Relaxed surfaces of BaSr2Ti2O7 (I4/mmm)

Miller indices refer to the conventional cell with roughly a = 4.0 Å, c = 20.7 Å. A slab's termination, or an adsorbate's site, needn't be the most stable one. Unless it was free, the lattice is the bulk crystal's, which may come from another functional.

A (001) slab (2 Ba, 14 O, 4 Sr and 4 Ti atoms), relaxed in r2SCAN:
24
Lattice="3.9448 0 0 0 3.9448 0 0 0 34.0385" pbc="T T F"
O 0 0 7.912
Sr 1.972 1.972 8.127
Ti 0 0 9.802
O 1.972 0 9.82
O 0 1.972 9.82
O 0 0 11.892
Ba 1.972 1.972 11.899
Ti 0 0 13.943
O 1.972 0 13.937
O 0 1.972 13.937
Sr 1.972 1.972 15.683
O 0 0 15.876
O 1.972 1.972 18.163
Sr 0 0 18.355
O 1.972 0 20.101
O 0 1.972 20.101
Ti 1.972 1.972 20.096
Ba 0 0 22.139
O 1.972 1.972 22.147
O 1.972 0 24.218
O 0 1.972 24.218
Ti 1.972 1.972 24.237
Sr 0 0 25.912
O 1.972 1.972 26.126

A (101) slab (6 Ba, 42 O, 12 Sr and 12 Ti atoms), relaxed in r2SCAN:
72
Lattice="7.8896 0 0 -1.9724 10.45 0 0 0 27.4216" pbc="T T F"
Ba 7.871 0.086 7.952
O 1.85 2.195 8.281
O 6.027 2.196 8.283
Sr 3.944 3.694 8.787
Sr -0.011 3.768 8.914
O 5.876 8.178 9.157
O 3.951 6.109 9.278
O -0.043 6.158 9.288
O 1.965 8.07 9.403
Ti 0.045 7.949 9.564
Ti 3.94 7.907 9.552
O -0.072 10.118 9.647
O 3.988 10.135 9.661
Ti 2 1.573 9.987
Ti 5.873 1.566 9.991
O -0.004 1.61 10.209
O 3.935 1.661 10.196
O 1.972 3.568 10.622
O 5.903 3.571 10.629
Sr 1.983 5.951 11.148
Sr 5.918 5.951 11.139
O -0.044 7.808 11.347
O 3.995 7.785 11.339
Ba 1.977 9.722 11.681
Ba 5.913 9.723 11.748
O 1.976 1.225 12.161
O 5.906 1.226 12.161
Sr -0.003 2.968 12.412
Sr 3.942 2.99 12.41
O 0.005 5.456 12.918
O 3.94 5.456 12.93
O 5.918 7.343 13.332
O 1.975 7.355 13.31
Ti -0.004 7.321 13.453
Ti 3.955 7.318 13.455
O 0 9.333 13.711
O 3.945 9.333 13.711
Ti 1.976 0.896 13.969
Ti 5.906 0.898 13.967
O -0.002 0.861 14.112
O 3.944 0.873 14.089
O 1.968 2.76 14.503
O 5.922 2.761 14.492
Sr 1.976 5.249 15.01
Sr 5.92 5.226 15.011
O -0.004 6.991 15.26
O 3.956 6.99 15.261
Ba 1.976 8.943 15.674
Ba 5.913 8.945 15.74
O 2.016 0.408 16.074
O 5.867 0.431 16.082
Sr -0.01 2.266 16.274
Sr 3.943 2.265 16.282
O 0 4.648 16.8
O 3.959 4.646 16.793
O 1.977 6.606 17.213
O 5.927 6.555 17.226
Ti -0.028 6.644 17.434
Ti 3.989 6.65 17.43
O 0.072 8.549 17.775
O 3.902 8.532 17.76
Ti 1.927 0.267 17.858
Ti 5.922 0.309 17.87
O 0.008 0.146 18.018
O 2.016 2.058 18.134
O 5.911 2.107 18.144
O 3.986 0.038 18.265
Sr 1.983 4.448 18.508
Sr 5.918 4.522 18.635
O 0.122 6.021 19.14
O 3.835 6.02 19.139
Ba 1.991 8.131 19.47

A (110) slab (4 Ba, 28 O, 8 Sr and 8 Ti atoms), relaxed in r2SCAN:
48
Lattice="5.5788 0 0 -2.7894 10.2622 0 0 0 26.9575" pbc="T T F"
O 4.378 2.159 8.172
O -1.589 8.103 8.172
Ba 0 0 9.086
O 2.789 0 9.176
Ti 3.056 2.04 9.324
Ti -0.267 8.222 9.324
Sr 0.065 3.891 9.409
O 2.612 3.905 9.408
O 0.177 6.357 9.408
Sr 2.725 6.372 9.409
O 1.226 1.94 10.551
O 1.564 8.322 10.551
O 4.077 2.021 10.829
O -1.288 8.241 10.829
O -0.012 3.983 12.037
O 2.801 6.279 12.037
O 0 0 12.106
Ba 2.789 0 12.081
Ti 0.109 2.008 12.051
Sr 2.819 3.791 12.122
Sr -0.03 6.471 12.122
Ti 2.68 8.254 12.051
O 1.437 2.052 13.386
O 1.352 8.211 13.386
O 4.227 2.052 13.572
O -1.437 8.211 13.572
Sr 0.03 3.791 14.835
Sr 2.76 6.471 14.835
Ba 0 0 14.877
O 2.789 0 14.851
Ti 2.898 2.008 14.906
O 2.778 3.983 14.921
O 0.012 6.279 14.921
Ti -0.109 8.254 14.906
O 1.288 2.021 16.129
O 1.501 8.241 16.129
O 4.015 1.94 16.406
O -1.226 8.322 16.406
O -0.177 3.905 17.55
Sr 2.854 3.891 17.549
Sr -0.065 6.372 17.549
O 2.966 6.357 17.55
Ti 0.267 2.04 17.633
Ti 2.523 8.222 17.633
O 0 0 17.782
Ba 2.789 0 17.872
O 1.589 2.159 18.786
O 1.201 8.103 18.786
